Relaxed surfaces of MoTa (Cmmm)

Miller indices refer to the conventional cell with roughly a = 3.2 Å, b = 13.6 Å, c = 4.5 Å. A slab's termination, or an adsorbate's site, needn't be the most stable one. Unless it was free, the lattice is the bulk crystal's, which may come from another functional.

A (010) slab (6 Mo and 6 Ta atoms), relaxed in r2SCAN:
12
Lattice="3.2139 0 0 0 4.5217 0 0 0 26.478" pbc="T T F"
Mo 0 2.261 7.524
Ta 1.607 0 7.599
Mo 0 0 9.784
Ta 1.607 2.261 9.799
Ta 1.607 0 12.042
Mo 0 2.261 12.144
Mo 1.607 2.261 14.334
Ta 0 0 14.436
Mo 1.607 0 16.694
Ta 0 2.261 16.679
Ta 0 0 18.879
Mo 1.607 2.261 18.954

A (001) slab (9 Mo and 9 Ta atoms), relaxed in r2SCAN with the first 6 atoms held:
18
Lattice="3.2139 0 0 -1.6069 6.876 0 0 0 26.2042" pbc="T T F"
Mo 0 0 11.972
Ta 1.607 2.23 11.972
Ta 0 4.646 11.972
Ta 1.607 0 14.233
Mo 0 2.351 14.233
Mo 1.607 4.525 14.233
Mo 0 0 7.5
Ta 1.606 2.211 7.506
Ta 0.001 4.665 7.506
Ta 1.607 0 9.719
Mo 0 2.337 9.69
Mo 1.607 4.539 9.69
Mo 0 0 16.516
Ta 1.607 2.241 16.502
Ta 0 4.635 16.502
Ta 1.607 0 18.694
Mo 0.001 2.375 18.695
Mo 1.606 4.501 18.695

A (131) slab (15 Mo and 15 Ta atoms), relaxed in r2SCAN:
30
Lattice="5.5475 0 0 -2.7546 7.9196 0 0 0 24.0592" pbc="T T F"
Mo 1.877 1.306 7.51
Ta 2.786 3.845 7.517
Mo 0.952 6.515 7.516
Ta 4.628 1.291 7.575
Mo 0.024 4.037 7.574
Ta -1.815 6.631 7.576
Mo 0.008 0 9.75
Ta 0.935 2.595 9.728
Mo -0.907 5.237 9.723
Mo 3.699 2.679 9.773
Ta 1.866 5.327 9.778
Ta 0.02 7.917 9.753
Ta 4.619 1.287 12.005
Mo 2.777 3.93 12.005
Ta -1.843 6.62 12.03
Mo 0.931 6.62 12.03
Mo 1.839 1.39 12.054
Ta -0.002 4.033 12.054
Mo -0.024 0.083 14.336
Mo 0.918 2.641 14.286
Ta 3.682 2.726 14.331
Mo -0.938 5.32 14.309
Ta 1.842 5.323 14.307
Ta -0.004 7.913 14.281
Mo 4.592 1.283 16.485
Ta 1.831 1.475 16.542
Ta -0.012 4.029 16.485
Mo 2.739 4.014 16.549
Ta -1.871 6.609 16.483
Mo 0.91 6.724 16.544

A (151) slab (18 Mo and 18 Ta atoms), relaxed in r2SCAN:
36
Lattice="5.5475 0 0 -0.8927 9.4957 0 0 0 25.7304" pbc="T T F"
Ta -0.026 8.868 7.719
Mo 2.801 8.858 7.657
Mo 1.841 1.85 8.19
Ta 4.598 1.825 8.229
Ta 2.737 4.3 8.734
Mo -0.04 4.439 8.823
Mo 0.946 6.864 9.34
Ta 3.729 6.969 9.381
Ta 1.892 9.491 10.044
Mo 0.013 0.005 10.054
Ta 0.932 2.544 10.621
Mo 3.693 2.614 10.688
Mo 4.625 5.095 11.217
Ta 1.852 5.175 11.3
Ta 0.014 7.686 11.936
Mo 2.791 7.682 11.921
Ta 4.618 0.708 12.533
Mo 1.841 0.795 12.595
Mo 2.775 3.281 13.135
Ta -0.002 3.368 13.198
Mo 0.933 5.889 13.809
Ta 3.71 5.886 13.794
Ta 1.872 8.396 14.43
Mo 4.647 8.477 14.513
Mo 0.924 1.462 15.043
Ta 3.684 1.532 15.11
Ta 1.832 4.08 15.686
Mo 4.603 4.071 15.677
Ta -0.005 6.602 16.349
Mo 2.778 6.707 16.39
Mo 3.764 9.132 16.907
Ta 0.987 9.272 16.997
Mo 2.775 2.226 17.54
Ta 0.018 2.251 17.501
Ta 3.75 4.703 18.011
Mo 0.923 4.713 18.073

A (111) slab (15 Mo and 15 Ta atoms), relaxed in r2SCAN with the first 10 atoms held:
30
Lattice="5.5475 0 0 0.931 6.9997 0 0 0 26.9199" pbc="T T F"
Ta 2.755 1.455 11.727
Mo 5.528 1.574 11.75
Mo 2.755 6.019 12.597
Ta 5.528 6.019 12.597
Mo 4.597 3.465 13.443
Ta 1.824 3.584 13.466
Ta 0.893 0.965 14.301
Mo 3.666 1.084 14.323
Mo 0.893 5.529 15.17
Ta 3.666 5.529 15.17
Mo 0.945 6.922 7.601
Ta 3.757 6.927 7.668
Mo 2.819 4.436 8.334
Ta 5.608 4.55 8.354
Ta 4.615 1.945 9.136
Mo 1.861 2.084 9.131
Ta 1.833 6.51 10.026
Mo 4.616 6.503 10.034
Mo 0.918 3.957 10.853
Ta 3.689 4.054 10.874
Mo 2.741 2.994 16.038
Ta 5.506 3.096 16.055
Ta 4.594 0.486 16.873
Mo 1.816 0.578 16.875
Ta 1.819 5.035 17.771
Mo 4.554 5.019 17.784
Mo 0.824 2.459 18.557
Ta 3.612 2.628 18.569
Ta 2.642 0.052 19.25
Mo 5.521 0.185 19.284
